Relaxed structures from a DFT study of gaseous Zr(NMe2)2(OH); name: bis(dimethylamido)(hydroxo)zirconium

They can include metastable forms and fragments. An ion may have rearranged or come apart. Learned potentials proposed many of the starting structures.

The neutral form of Zr(NMe2)2(OH) (4 C, 13 H, 2 N, 1 O and 1 Zr atoms, doublet), relaxed in ωB97X-D3(BJ):
21
pbc="F F F"
Zr 0.51 -0.501 0.568
C -1.792 -0.355 2.407
N -1.381 0.075 1.08
C -2.416 0.822 0.401
H -2.034 0.503 3.064
H -0.982 -0.923 2.901
H -2.68 -1.016 2.374
H -3.338 0.222 0.27
H -2.08 1.133 -0.602
H -2.693 1.739 0.957
C 0.673 0.775 -2.246
N 1.34 0.007 -1.216
C 2.69 -0.379 -1.585
H 1.21 1.718 -2.471
H 0.583 0.206 -3.192
H -0.348 1.048 -1.929
H 3.33 0.505 -1.776
H 3.157 -0.962 -0.774
H 2.702 -1.005 -2.499
O 1.653 -1.565 1.739
H 1.895 -2.046 2.528

The cation of Zr(NMe2)2(OH) (4 C, 13 H, 2 N, 1 O and 1 Zr atoms, charge +1, singlet), relaxed in ωB97X-D3(BJ):
21
pbc="F F F"
Zr 0.795 0.05 0.829
C -1.578 -0.102 2.387
N -1.171 0.206 1.012
C -2.303 0.426 0.121
H -2.15 0.732 2.826
H -0.694 -0.27 3.034
H -2.192 -1.017 2.432
H -2.958 -0.462 0.101
H -1.959 0.62 -0.904
H -2.904 1.288 0.459
C 0.741 1.151 -1.742
N 1.398 0.055 -1.035
C 2.301 -0.752 -1.845
H 1.477 1.839 -2.189
H 0.063 0.788 -2.534
H 0.122 1.753 -1.04
H 3.109 -0.13 -2.265
H 2.752 -1.543 -1.227
H 1.756 -1.225 -2.679
O 1.618 -1.346 1.82
H 1.775 -2.062 2.441

The anion of Zr(NMe2)2(OH) (4 C, 13 H, 2 N, 1 O and 1 Zr atoms, charge -1, singlet), relaxed in ωB97X-D3(BJ):
21
pbc="F F F"
Zr -0.733 -0.554 0.515
C 2.17 0.635 0.833
N 1.04 -0.013 1.447
C 1.236 -0.221 2.862
H 3.101 0.03 0.912
H 1.986 0.812 -0.24
H 2.386 1.626 1.291
H 2.111 -0.874 3.074
H 0.352 -0.707 3.308
H 1.398 0.736 3.408
C 0.024 0.009 -2.448
N -1.036 -0.039 -1.473
C -2.319 0.298 -2.038
H 0.98 -0.312 -2.001
H -0.164 -0.669 -3.308
H 0.172 1.033 -2.863
H -2.615 -0.399 -2.854
H -3.104 0.255 -1.265
H -2.334 1.326 -2.465
O -2.31 -0.997 1.648
H -2.34 -1.977 1.659
